Relaxed structures from a DFT study of B at the coincidence interface of Mo(110) with Ru(0001)

They can include metastable forms and reference structures, such as a clean host or a free molecule. Learned potentials proposed many of the starting structures, and made any amorphous part.

A periodic cell (BMo90Ru64), relaxed in r2SCAN with the first 31 atoms held:
155
Lattice="-5.4571 -7.7175 0 11.8238 -2.5725 0 -0.0549 -0.0776 21.9907" pbc="T T T"
Ru -0.762 -8.306 18.39
Ru -5.352 -7.652 18.4
Ru 6.519 -7.525 18.443
Ru 1.784 -7.045 18.424
Ru 4.373 -6.079 18.427
Ru -0.421 -5.485 18.424
Ru 6.842 -4.699 18.4
Ru 9.372 -3.754 18.443
Ru 4.514 -3.25 18.439
Ru -0.374 -2.723 18.427
Ru 2.247 -1.646 18.439
Ru 4.053 -8.742 18.524
Ru -2.884 -6.584 18.488
Ru 9.046 -6.485 18.524
Ru 7.026 -2.016 18.488
Ru 2.083 -4.283 18.559
Mo -3.232 -7.916 20.695
Mo 2.267 -7.928 20.73
Mo 4.991 -7.882 20.741
Mo 7.729 -7.918 20.704
Mo -0.415 -7.815 20.73
Mo 1.317 -5.367 20.724
Mo 6.768 -5.431 20.709
Mo -1.415 -5.324 20.73
Mo 4.039 -5.251 20.724
Mo 9.545 -5.314 20.741
Mo 0.518 -2.761 20.724
Mo 5.887 -2.788 20.695
Mo 11.262 -2.821 20.709
Mo 3.181 -2.73 20.727
Mo 8.598 -2.744 20.704
Mo 1.401 -9.101 0.942
Mo 4.125 -9.108 0.948
Mo 6.854 -9.11 0.944
Mo -2.242 -6.526 0.941
Mo 5.041 -3.951 0.943
Mo 7.758 -3.962 0.943
Mo 1.402 -1.376 0.944
Mo 4.135 -1.371 0.944
Mo 0.496 -6.519 0.972
Mo 3.215 -6.519 0.956
Mo 5.945 -6.533 0.956
Mo 8.671 -6.532 0.95
Mo -0.411 -3.955 0.956
Mo 10.49 -3.959 0.958
Mo 2.313 -3.946 0.962
Mo -3.14 -7.8 3.171
Mo -0.413 -7.794 3.166
Mo 2.313 -7.797 3.167
Mo 5.041 -7.799 3.166
Mo 7.773 -7.803 3.165
Mo -1.323 -5.225 3.171
Mo 1.405 -5.222 3.176
Mo 4.134 -5.221 3.168
Mo 6.859 -5.228 3.159
Mo 9.594 -5.23 3.167
Mo 0.5 -2.651 3.171
Mo 8.678 -2.656 3.165
Mo 11.41 -2.659 3.159
Mo 3.225 -2.647 3.17
Mo 5.948 -2.65 3.167
Mo 1.403 -9.063 5.386
Mo 4.141 -9.065 5.379
Mo 6.874 -9.074 5.386
Mo -2.222 -6.5 5.391
Mo 0.499 -6.493 5.402
Mo 3.225 -6.488 5.393
Mo 5.958 -6.499 5.38
Mo 8.692 -6.5 5.382
Mo -0.401 -3.924 5.402
Mo 2.318 -3.918 5.399
Mo 5.044 -3.92 5.388
Mo 7.779 -3.919 5.372
Mo 10.513 -3.93 5.389
Mo 1.411 -1.351 5.397
Mo 4.138 -1.347 5.402
Mo -3.131 -7.77 7.63
Mo -0.404 -7.763 7.608
Mo 2.329 -7.762 7.618
Mo 5.046 -7.779 7.573
Mo 7.801 -7.78 7.591
Mo -1.317 -5.186 7.633
Mo 1.42 -5.188 7.631
Mo 4.134 -5.189 7.605
Mo 6.88 -5.199 7.559
Mo 9.609 -5.198 7.598
Mo 0.512 -2.624 7.632
Mo 3.236 -2.617 7.632
Mo 5.959 -2.615 7.611
Mo 8.701 -2.601 7.565
Mo 11.421 -2.627 7.61
Mo 5.979 -6.55 9.701
Mo 7.819 -3.835 9.701
Mo 1.451 -9.075 9.848
Mo 4.158 -9.005 9.848
Mo 6.881 -9.048 9.817
Mo 0.475 -6.514 9.831
Mo 5.023 -3.921 9.84
Mo 10.444 -3.876 9.83
Mo 4.203 -1.241 9.841
Mo -2.268 -6.461 9.861
Mo 3.264 -6.418 9.865
Mo 8.707 -6.445 9.857
Mo -0.359 -3.852 9.871
Mo 2.327 -3.912 9.884
Mo 1.411 -1.362 9.88
B 6.767 -5.037 11.09
Ru 8.096 -7.788 12.039
Ru 8.648 -2.356 12.032
Ru 5.661 -8.891 12.13
Ru 0.79 -8.345 12.147
Ru -3.884 -7.838 12.099
Ru 1.16 -5.616 12.053
Ru 6.108 -3.332 12.133
Ru 1.297 -2.95 12.146
Ru 3.75 -1.963 12.129
Ru 3.342 -7.382 12.15
Ru -1.31 -6.84 12.158
Ru 8.524 -5.029 12.181
Ru 3.611 -4.597 12.15
Ru -1.244 -4.137 12.155
Ru -0.806 -1.379 12.198
Ru 5.757 -6.255 12.304
Ru -0.744 -8.291 14.242
Ru -5.449 -7.724 14.245
Ru 1.779 -7.093 14.232
Ru -0.449 -5.508 14.237
Ru 7.046 -2.084 14.241
Ru 2.211 -1.637 14.244
Ru 4.063 -8.751 14.29
Ru 6.586 -7.606 14.279
Ru -2.943 -6.598 14.252
Ru 9.049 -6.492 14.288
Ru 4.232 -6.008 14.294
Ru 6.829 -4.825 14.254
Ru 2.046 -4.348 14.282
Ru 9.341 -3.72 14.255
Ru 4.539 -3.292 14.251
Ru -0.267 -2.806 14.272
Ru 5.644 -8.859 16.347
Ru 0.866 -8.375 16.329
Ru -3.833 -7.894 16.304
Ru 8.148 -7.768 16.343
Ru -1.362 -6.797 16.333
Ru 5.906 -6.107 16.339
Ru 1.14 -5.622 16.304
Ru 8.423 -5.024 16.341
Ru 6.115 -3.353 16.302
Ru 1.307 -2.928 16.343
Ru 8.612 -2.308 16.335
Ru 3.805 -1.852 16.307
Ru -0.9 -1.287 16.339
Ru 3.359 -7.305 16.356
Ru 3.619 -4.563 16.364
Ru -1.181 -4.085 16.352

A periodic cell (BMo90Ru64), relaxed in r2SCAN with the first 31 atoms held:
155
Lattice="-5.4571 -7.7175 0 11.8238 -2.5725 0 -0.0549 -0.0776 21.9907" pbc="T T T"
Ru -0.762 -8.306 18.39
Ru -5.352 -7.652 18.4
Ru 6.519 -7.525 18.443
Ru 1.784 -7.045 18.424
Ru 4.373 -6.079 18.427
Ru -0.421 -5.485 18.424
Ru 6.842 -4.699 18.4
Ru 9.372 -3.754 18.443
Ru 4.514 -3.25 18.439
Ru -0.374 -2.723 18.427
Ru 2.247 -1.646 18.439
Ru 4.053 -8.742 18.524
Ru -2.884 -6.584 18.488
Ru 9.046 -6.485 18.524
Ru 7.026 -2.016 18.488
Ru 2.083 -4.283 18.559
Mo -3.232 -7.916 20.695
Mo 2.267 -7.928 20.73
Mo 4.991 -7.882 20.741
Mo 7.729 -7.918 20.704
Mo -0.415 -7.815 20.73
Mo 1.317 -5.367 20.724
Mo 6.768 -5.431 20.709
Mo -1.415 -5.324 20.73
Mo 4.039 -5.251 20.724
Mo 9.545 -5.314 20.741
Mo 0.518 -2.761 20.724
Mo 5.887 -2.788 20.695
Mo 11.262 -2.821 20.709
Mo 3.181 -2.73 20.727
Mo 8.598 -2.744 20.704
Mo 6.829 -9.15 0.944
Mo 1.38 -9.145 0.939
Mo 4.103 -9.149 0.948
Mo -2.266 -6.567 0.939
Mo 8.647 -6.572 0.948
Mo 5.022 -3.994 0.943
Mo 7.737 -4.005 0.944
Mo 1.377 -1.415 0.944
Mo 4.114 -1.413 0.941
Mo 0.473 -6.563 0.97
Mo 3.194 -6.562 0.958
Mo 5.924 -6.576 0.954
Mo -0.435 -3.995 0.957
Mo 2.291 -3.988 0.958
Mo 10.467 -4 0.953
Mo -3.189 -7.877 3.166
Mo -0.455 -7.874 3.157
Mo 2.278 -7.883 3.165
Mo 5 -7.879 3.17
Mo 7.725 -7.88 3.167
Mo -1.374 -5.301 3.164
Mo 1.36 -5.308 3.171
Mo 4.096 -5.309 3.164
Mo 6.819 -5.312 3.162
Mo 9.548 -5.307 3.171
Mo 0.448 -2.729 3.165
Mo 3.182 -2.732 3.157
Mo 5.912 -2.735 3.165
Mo 8.638 -2.737 3.167
Mo 11.359 -2.734 3.161
Mo 1.355 -9.192 5.379
Mo 4.08 -9.189 5.397
Mo 6.794 -9.183 5.389
Mo -2.298 -6.61 5.381
Mo 0.441 -6.609 5.373
Mo 3.173 -6.618 5.392
Mo 5.898 -6.62 5.402
Mo 8.619 -6.612 5.395
Mo 4.998 -4.051 5.379
Mo -0.478 -4.038 5.393
Mo 2.254 -4.046 5.373
Mo 7.722 -4.049 5.388
Mo 10.436 -4.043 5.403
Mo 1.333 -1.46 5.376
Mo 4.076 -1.47 5.365
Mo -0.481 -7.919 7.532
Mo 3.121 -2.814 7.517
Mo -3.248 -7.914 7.574
Mo 2.244 -7.926 7.614
Mo 4.969 -7.924 7.62
Mo 7.71 -7.927 7.631
Mo -1.404 -5.351 7.615
Mo 1.333 -5.351 7.593
Mo 4.067 -5.358 7.62
Mo 6.796 -5.358 7.63
Mo 9.516 -5.351 7.619
Mo 0.415 -2.778 7.62
Mo 5.904 -2.803 7.574
Mo 8.6 -2.768 7.632
Mo 11.331 -2.776 7.631
Mo 3.995 -1.589 9.516
Mo 6.796 -9.236 9.846
Mo 0.404 -6.665 9.766
Mo 7.671 -4.072 9.848
Mo 4.057 -9.154 9.867
Mo -2.343 -6.706 9.855
Mo 5.877 -6.74 9.859
Mo 3.113 -6.59 9.858
Mo 8.661 -6.618 9.867
Mo -0.433 -4.088 9.855
Mo 2.236 -4.073 9.861
Mo 4.954 -4.088 9.858
Mo 10.337 -4.105 9.858
Mo 6.743 -1.55 9.859
Mo 1.317 -1.518 9.867
B -0.637 -8.127 11.054
Ru 8.12 -7.786 12.043
Ru 1.176 -5.562 12.029
Ru 8.588 -2.329 12.044
Ru -3.88 -7.826 12.11
Ru 3.653 -4.576 12.113
Ru 6.18 -3.363 12.106
Ru 1.28 -2.9 12.113
Ru 3.792 -1.857 12.149
Ru 5.68 -8.836 12.158
Ru 3.462 -7.295 12.179
Ru 5.899 -5.972 12.175
Ru 8.412 -4.982 12.16
Ru -1.221 -3.981 12.176
Ru -0.789 -1.243 12.178
Ru 1.005 -8.33 12.261
Ru -1.377 -6.645 12.26
Ru 4.55 -3.238 14.23
Ru 2.241 -1.606 14.231
Ru 6.392 -10.236 14.264
Ru 4.08 -8.719 14.293
Ru -0.703 -8.221 14.258
Ru 6.581 -7.525 14.251
Ru 1.849 -7.012 14.256
Ru -2.962 -6.569 14.28
Ru 9.057 -6.451 14.293
Ru 4.326 -5.965 14.26
Ru -0.415 -5.41 14.254
Ru 6.855 -4.776 14.262
Ru 2.062 -4.312 14.269
Ru 9.348 -3.693 14.251
Ru -0.253 -2.727 14.26
Ru 7.065 -2.083 14.28
Ru 5.657 -8.826 16.345
Ru 0.89 -8.344 16.336
Ru -3.821 -7.882 16.318
Ru 8.145 -7.736 16.336
Ru -1.35 -6.76 16.336
Ru 5.925 -6.076 16.34
Ru 1.159 -5.587 16.317
Ru 8.431 -4.999 16.345
Ru 3.638 -4.537 16.334
Ru 10.931 -3.829 16.34
Ru 6.113 -3.332 16.317
Ru 1.323 -2.9 16.333
Ru 8.628 -2.289 16.337
Ru 3.816 -1.83 16.308
Ru 3.387 -7.27 16.352
Ru -1.17 -4.048 16.352

A periodic cell (BMo90Ru64), relaxed in r2SCAN with the first 31 atoms held:
155
Lattice="-5.4571 -7.7175 0 11.8238 -2.5725 0 -0.0549 -0.0776 21.9907" pbc="T T T"
Ru -0.762 -8.306 18.39
Ru -5.352 -7.652 18.4
Ru 6.519 -7.525 18.443
Ru 1.784 -7.045 18.424
Ru 4.373 -6.079 18.427
Ru -0.421 -5.485 18.424
Ru 6.842 -4.699 18.4
Ru 9.372 -3.754 18.443
Ru 4.514 -3.25 18.439
Ru -0.374 -2.723 18.427
Ru 2.247 -1.646 18.439
Ru 4.053 -8.742 18.524
Ru -2.884 -6.584 18.488
Ru 9.046 -6.485 18.524
Ru 7.026 -2.016 18.488
Ru 2.083 -4.283 18.559
Mo -3.232 -7.916 20.695
Mo 2.267 -7.928 20.73
Mo 4.991 -7.882 20.741
Mo 7.729 -7.918 20.704
Mo -0.415 -7.815 20.73
Mo 1.317 -5.367 20.724
Mo 6.768 -5.431 20.709
Mo -1.415 -5.324 20.73
Mo 4.039 -5.251 20.724
Mo 9.545 -5.314 20.741
Mo 0.518 -2.761 20.724
Mo 5.887 -2.788 20.695
Mo 11.262 -2.821 20.709
Mo 3.181 -2.73 20.727
Mo 8.598 -2.744 20.704
Mo 1.392 -9.107 0.94
Mo 6.843 -9.116 0.944
Mo -2.252 -6.532 0.94
Mo 8.661 -6.539 0.949
Mo 5.033 -3.957 0.942
Mo 7.75 -3.969 0.945
Mo 1.391 -1.381 0.945
Mo 4.126 -1.377 0.944
Mo 4.115 -9.114 0.95
Mo 0.486 -6.526 0.971
Mo 3.207 -6.525 0.956
Mo 5.936 -6.54 0.956
Mo -0.421 -3.96 0.955
Mo 2.304 -3.952 0.963
Mo 10.48 -3.966 0.956
Mo -3.159 -7.811 3.169
Mo -0.431 -7.805 3.164
Mo 2.299 -7.811 3.166
Mo 5.026 -7.813 3.168
Mo 7.752 -7.813 3.166
Mo -1.345 -5.235 3.168
Mo 1.388 -5.233 3.172
Mo 4.12 -5.234 3.17
Mo 6.843 -5.241 3.159
Mo 9.574 -5.24 3.17
Mo 0.479 -2.66 3.171
Mo 3.208 -2.659 3.167
Mo 5.934 -2.663 3.169
Mo 8.662 -2.669 3.165
Mo 11.39 -2.669 3.163
Mo 1.384 -9.09 5.38
Mo 4.117 -9.088 5.383
Mo 6.846 -9.092 5.389
Mo -2.259 -6.511 5.387
Mo 0.473 -6.507 5.384
Mo 3.207 -6.507 5.383
Mo 5.936 -6.518 5.391
Mo 8.657 -6.513 5.387
Mo -0.434 -3.935 5.394
Mo 2.295 -3.933 5.396
Mo 5.026 -3.94 5.388
Mo 7.752 -3.944 5.389
Mo 10.479 -3.946 5.395
Mo 1.383 -1.367 5.395
Mo 4.113 -1.363 5.397
Mo -3.168 -7.794 7.626
Mo -0.446 -7.787 7.574
Mo 2.304 -7.787 7.574
Mo 5.029 -7.799 7.59
Mo 7.752 -7.798 7.615
Mo -1.359 -5.204 7.602
Mo 1.382 -5.201 7.601
Mo 4.131 -5.202 7.595
Mo 6.842 -5.231 7.617
Mo 9.566 -5.224 7.611
Mo 11.376 -2.65 7.619
Mo 0.474 -2.642 7.628
Mo 3.208 -2.636 7.629
Mo 5.93 -2.65 7.612
Mo 8.656 -2.648 7.6
Mo 0.375 -6.5 9.745
Mo 3.235 -6.425 9.723
Mo 1.4 -9.115 9.774
Mo 6.834 -9.095 9.83
Mo 4.118 -9.036 9.847
Mo 7.73 -3.935 9.827
Mo 10.377 -3.927 9.844
Mo 4.17 -1.262 9.838
Mo 5.941 -6.589 9.852
Mo -2.318 -6.496 9.85
Mo 8.689 -6.486 9.856
Mo -0.388 -3.888 9.86
Mo 2.3 -3.92 9.87
Mo 5.008 -3.936 9.872
Mo 1.369 -1.386 9.87
B 1.896 -7.332 11.137
Ru 8.117 -7.794 12.036
Ru 8.626 -2.372 12.009
Ru -3.861 -7.861 12.098
Ru 1.104 -5.566 12.068
Ru 8.403 -5.005 12.144
Ru 3.671 -4.62 12.118
Ru 6.196 -3.398 12.093
Ru 1.28 -2.94 12.129
Ru 3.745 -1.956 12.134
Ru 5.693 -8.906 12.157
Ru 3.601 -7.333 12.221
Ru -1.338 -6.833 12.165
Ru 5.903 -6.037 12.214
Ru -1.239 -4.126 12.156
Ru -0.79 -1.331 12.185
Ru 0.747 -8.508 12.25
Ru 1.816 -7.091 14.239
Ru -0.439 -5.504 14.227
Ru 9.344 -3.725 14.248
Ru 2.216 -1.646 14.248
Ru 4.084 -8.77 14.297
Ru -0.775 -8.268 14.263
Ru -5.434 -7.714 14.253
Ru 6.58 -7.568 14.256
Ru -2.939 -6.597 14.256
Ru 9.047 -6.478 14.28
Ru 4.319 -5.985 14.283
Ru 6.853 -4.812 14.266
Ru 2.055 -4.35 14.255
Ru 4.542 -3.284 14.258
Ru -0.27 -2.795 14.261
Ru 7.064 -2.104 14.264
Ru 5.657 -8.852 16.344
Ru 0.869 -8.371 16.331
Ru -3.829 -7.893 16.305
Ru 8.146 -7.762 16.327
Ru 3.379 -7.297 16.35
Ru -1.359 -6.785 16.349
Ru 5.924 -6.098 16.345
Ru 1.148 -5.621 16.291
Ru 8.433 -5.023 16.345
Ru -1.176 -4.081 16.346
Ru 6.116 -3.349 16.309
Ru 1.309 -2.934 16.335
Ru 8.622 -2.315 16.344
Ru 3.805 -1.857 16.314
Ru -0.897 -1.282 16.341
Ru 3.623 -4.564 16.355

A periodic cell (BMo90Ru64), relaxed in r2SCAN with the first 31 atoms held:
155
Lattice="-5.4571 -7.7175 0 11.8238 -2.5725 0 -0.0549 -0.0776 21.9907" pbc="T T T"
Ru -0.762 -8.306 18.39
Ru -5.352 -7.652 18.4
Ru 6.519 -7.525 18.443
Ru 1.784 -7.045 18.424
Ru 4.373 -6.079 18.427
Ru -0.421 -5.485 18.424
Ru 6.842 -4.699 18.4
Ru 9.372 -3.754 18.443
Ru 4.514 -3.25 18.439
Ru -0.374 -2.723 18.427
Ru 2.247 -1.646 18.439
Ru 4.053 -8.742 18.524
Ru -2.884 -6.584 18.488
Ru 9.046 -6.485 18.524
Ru 7.026 -2.016 18.488
Ru 2.083 -4.283 18.559
Mo -3.232 -7.916 20.695
Mo 2.267 -7.928 20.73
Mo 4.991 -7.882 20.741
Mo 7.729 -7.918 20.704
Mo -0.415 -7.815 20.73
Mo 1.317 -5.367 20.724
Mo 6.768 -5.431 20.709
Mo -1.415 -5.324 20.73
Mo 4.039 -5.251 20.724
Mo 9.545 -5.314 20.741
Mo 0.518 -2.761 20.724
Mo 5.887 -2.788 20.695
Mo 11.262 -2.821 20.709
Mo 3.181 -2.73 20.727
Mo 8.598 -2.744 20.704
Mo 1.384 -9.131 0.939
Mo 4.106 -9.136 0.948
Mo 6.834 -9.139 0.945
Mo -2.26 -6.554 0.938
Mo 8.65 -6.56 0.948
Mo 5.025 -3.98 0.942
Mo 7.74 -3.991 0.943
Mo 1.382 -1.404 0.944
Mo 4.117 -1.399 0.945
Mo 5.926 -6.561 0.955
Mo 0.479 -6.549 0.97
Mo 3.199 -6.548 0.956
Mo -0.431 -3.983 0.954
Mo 2.295 -3.976 0.961
Mo 10.471 -3.988 0.955
Mo -3.178 -7.856 3.171
Mo -0.447 -7.852 3.161
Mo 2.282 -7.856 3.166
Mo 5.006 -7.854 3.168
Mo 7.73 -7.857 3.164
Mo -1.362 -5.281 3.162
Mo 1.373 -5.281 3.171
Mo 4.103 -5.277 3.17
Mo 6.823 -5.283 3.161
Mo 9.555 -5.282 3.167
Mo 0.462 -2.703 3.167
Mo 3.194 -2.706 3.165
Mo 5.916 -2.708 3.169
Mo 8.642 -2.711 3.166
Mo 11.369 -2.71 3.159
Mo 6.811 -9.154 5.39
Mo 1.358 -9.15 5.385
Mo 4.086 -9.149 5.386
Mo -2.285 -6.583 5.377
Mo 0.454 -6.581 5.382
Mo 3.186 -6.577 5.39
Mo 5.903 -6.579 5.396
Mo 8.628 -6.578 5.381
Mo -0.457 -4.008 5.38
Mo 2.276 -4.002 5.39
Mo 5 -4.004 5.394
Mo 7.717 -4.003 5.388
Mo 10.447 -4.007 5.387
Mo 1.359 -1.429 5.381
Mo 4.091 -1.433 5.398
Mo -3.202 -7.881 7.616
Mo -0.465 -7.877 7.592
Mo 2.27 -7.872 7.611
Mo 4.983 -7.872 7.608
Mo 7.714 -7.882 7.61
Mo -1.394 -5.323 7.564
Mo 1.381 -5.312 7.581
Mo 4.081 -5.291 7.629
Mo 6.801 -5.305 7.617
Mo 9.515 -5.306 7.578
Mo 0.444 -2.731 7.584
Mo 3.172 -2.721 7.627
Mo 5.897 -2.727 7.628
Mo 8.61 -2.718 7.6
Mo 11.338 -2.73 7.609
Mo -0.468 -4.126 9.651
Mo 6.798 -9.197 9.841
Mo 5.901 -6.684 9.847
Mo 0.428 -6.644 9.806
Mo 8.639 -6.576 9.84
Mo 7.683 -4.024 9.831
Mo 10.309 -4.014 9.774
Mo 1.314 -1.477 9.833
Mo 4.131 -1.348 9.843
Mo 1.367 -9.213 9.851
Mo 4.086 -9.099 9.857
Mo -2.356 -6.595 9.851
Mo 3.158 -6.523 9.86
Mo 2.252 -4.023 9.857
Mo 4.962 -4.015 9.879
B -0.182 -2.612 11.124
Ru 8.084 -7.756 12.026
Ru 1.166 -5.624 12.021
Ru 8.622 -2.358 12.029
Ru 5.667 -8.814 12.149
Ru 0.84 -8.283 12.143
Ru -3.827 -7.843 12.1
Ru -1.281 -6.816 12.127
Ru 3.629 -4.58 12.12
Ru 6.178 -3.362 12.105
Ru 3.409 -7.322 12.174
Ru 5.888 -5.994 12.186
Ru 8.396 -4.989 12.155
Ru -1.242 -4.095 12.168
Ru 1.454 -2.923 12.244
Ru 3.807 -1.885 12.182
Ru 10.896 -3.712 12.27
Ru -0.708 -8.248 14.237
Ru 6.578 -7.529 14.25
Ru 1.812 -7.063 14.236
Ru -0.437 -5.464 14.216
Ru 7.05 -2.057 14.246
Ru 6.415 -10.219 14.263
Ru 4.078 -8.734 14.292
Ru -2.925 -6.577 14.254
Ru 9.057 -6.464 14.271
Ru 4.31 -5.984 14.256
Ru 6.848 -4.785 14.263
Ru 2.072 -4.365 14.295
Ru 9.314 -3.709 14.277
Ru 4.557 -3.271 14.261
Ru -0.259 -2.75 14.273
Ru 2.247 -1.597 14.273
Ru 5.657 -8.829 16.341
Ru 0.882 -8.356 16.333
Ru -3.818 -7.871 16.324
Ru 8.152 -7.745 16.323
Ru -1.348 -6.771 16.326
Ru 5.921 -6.083 16.341
Ru 1.143 -5.611 16.311
Ru 3.638 -4.558 16.346
Ru 10.932 -3.829 16.341
Ru 6.125 -3.334 16.307
Ru 1.321 -2.918 16.341
Ru 8.615 -2.29 16.331
Ru 3.826 -1.837 16.312
Ru 3.376 -7.28 16.352
Ru 8.428 -5.017 16.358
Ru -1.173 -4.068 16.351

A periodic cell (BMo90Ru64), relaxed in r2SCAN with the first 31 atoms held:
155
Lattice="-5.4571 -7.7175 0 11.8238 -2.5725 0 -0.0549 -0.0776 21.9907" pbc="T T T"
Ru -0.762 -8.306 18.39
Ru -5.352 -7.652 18.4
Ru 6.519 -7.525 18.443
Ru 1.784 -7.045 18.424
Ru 4.373 -6.079 18.427
Ru -0.421 -5.485 18.424
Ru 6.842 -4.699 18.4
Ru 9.372 -3.754 18.443
Ru 4.514 -3.25 18.439
Ru -0.374 -2.723 18.427
Ru 2.247 -1.646 18.439
Ru 4.053 -8.742 18.524
Ru -2.884 -6.584 18.488
Ru 9.046 -6.485 18.524
Ru 7.026 -2.016 18.488
Ru 2.083 -4.283 18.559
Mo -3.232 -7.916 20.695
Mo 2.267 -7.928 20.73
Mo 4.991 -7.882 20.741
Mo 7.729 -7.918 20.704
Mo -0.415 -7.815 20.73
Mo 1.317 -5.367 20.724
Mo 6.768 -5.431 20.709
Mo -1.415 -5.324 20.73
Mo 4.039 -5.251 20.724
Mo 9.545 -5.314 20.741
Mo 0.518 -2.761 20.724
Mo 5.887 -2.788 20.695
Mo 11.262 -2.821 20.709
Mo 3.181 -2.73 20.727
Mo 8.598 -2.744 20.704
Mo 1.41 -9.109 0.941
Mo 4.133 -9.113 0.949
Mo 6.863 -9.117 0.941
Mo -2.231 -6.534 0.942
Mo 8.681 -6.539 0.949
Mo 5.053 -3.959 0.942
Mo 7.768 -3.969 0.943
Mo 1.414 -1.384 0.943
Mo 4.146 -1.38 0.943
Mo 0.507 -6.529 0.971
Mo 3.225 -6.527 0.956
Mo 5.956 -6.541 0.958
Mo -0.4 -3.962 0.955
Mo 2.324 -3.955 0.962
Mo 10.501 -3.966 0.954
Mo -3.116 -7.814 3.166
Mo -0.391 -7.811 3.167
Mo 2.334 -7.812 3.168
Mo 5.059 -7.81 3.164
Mo 7.793 -7.814 3.164
Mo -1.301 -5.241 3.166
Mo 1.428 -5.24 3.176
Mo 4.155 -5.237 3.17
Mo 6.876 -5.241 3.16
Mo 9.611 -5.243 3.164
Mo 0.521 -2.666 3.167
Mo 3.251 -2.666 3.167
Mo 5.968 -2.667 3.171
Mo 8.695 -2.668 3.163
Mo 11.427 -2.67 3.153
Mo 1.431 -9.087 5.387
Mo 4.161 -9.084 5.378
Mo 6.901 -9.088 5.373
Mo -2.188 -6.521 5.387
Mo 0.535 -6.518 5.398
Mo 3.258 -6.513 5.402
Mo 5.98 -6.512 5.39
Mo 8.713 -6.522 5.372
Mo -0.369 -3.948 5.391
Mo 2.36 -3.948 5.398
Mo 5.077 -3.945 5.4
Mo 7.798 -3.943 5.382
Mo 10.536 -3.946 5.369
Mo 1.45 -1.377 5.381
Mo 4.175 -1.373 5.409
Mo 9.635 -5.225 7.544
Mo 11.479 -2.62 7.532
Mo -3.085 -7.798 7.62
Mo -0.36 -7.799 7.61
Mo 2.364 -7.797 7.625
Mo 5.085 -7.788 7.605
Mo 7.822 -7.801 7.581
Mo -1.267 -5.221 7.615
Mo 1.457 -5.22 7.629
Mo 4.182 -5.224 7.638
Mo 6.911 -5.227 7.614
Mo 0.571 -2.657 7.593
Mo 3.279 -2.651 7.637
Mo 6.008 -2.663 7.64
Mo 8.702 -2.631 7.571
Mo 10.578 -3.821 9.57
Mo 6.917 -9.1 9.82
Mo 4.193 -9.038 9.846
Mo 0.517 -6.56 9.831
Mo 6.046 -6.601 9.85
Mo -2.235 -6.507 9.85
Mo 8.743 -6.524 9.768
Mo 1.483 -9.143 9.862
Mo 3.291 -6.451 9.874
Mo 5.087 -3.978 9.88
Mo -0.301 -3.893 9.851
Mo 2.361 -3.947 9.884
Mo 7.864 -3.94 9.851
Mo 1.467 -1.384 9.875
Mo 4.246 -1.289 9.851
B 9.877 -5.173 11.018
Ru 8.046 -7.78 12.008
Ru 1.116 -5.591 12.049
Ru 8.605 -2.35 12.026
Ru 5.659 -8.883 12.145
Ru 0.804 -8.336 12.148
Ru -3.91 -7.834 12.119
Ru -1.301 -6.842 12.149
Ru 3.613 -4.583 12.14
Ru 6.165 -3.393 12.109
Ru 1.278 -2.93 12.13
Ru 3.713 -1.93 12.14
Ru 3.334 -7.374 12.163
Ru 5.791 -6.029 12.205
Ru 8.233 -5.043 12.244
Ru -1.239 -4.173 12.208
Ru -0.813 -1.296 12.185
Ru -0.755 -8.283 14.234
Ru 6.546 -7.556 14.245
Ru 1.772 -7.08 14.239
Ru -2.953 -6.586 14.239
Ru 7.032 -2.074 14.245
Ru 6.362 -10.266 14.268
Ru 4.058 -8.754 14.28
Ru 9.02 -6.493 14.303
Ru 4.256 -6.012 14.267
Ru -0.449 -5.516 14.268
Ru 6.758 -4.802 14.308
Ru 2.033 -4.338 14.271
Ru 9.309 -3.72 14.253
Ru 4.52 -3.273 14.255
Ru -0.28 -2.779 14.265
Ru 2.191 -1.63 14.252
Ru 5.635 -8.842 16.346
Ru 0.86 -8.367 16.332
Ru -3.839 -7.885 16.304
Ru 8.125 -7.765 16.329
Ru -1.372 -6.796 16.337
Ru 5.892 -6.108 16.349
Ru 1.143 -5.614 16.309
Ru 8.408 -5.017 16.346
Ru 3.612 -4.562 16.345
Ru 10.912 -3.849 16.342
Ru 6.1 -3.329 16.313
Ru 1.298 -2.925 16.341
Ru 8.604 -2.305 16.323
Ru 3.792 -1.844 16.311
Ru 3.356 -7.298 16.353
Ru -1.187 -4.079 16.353
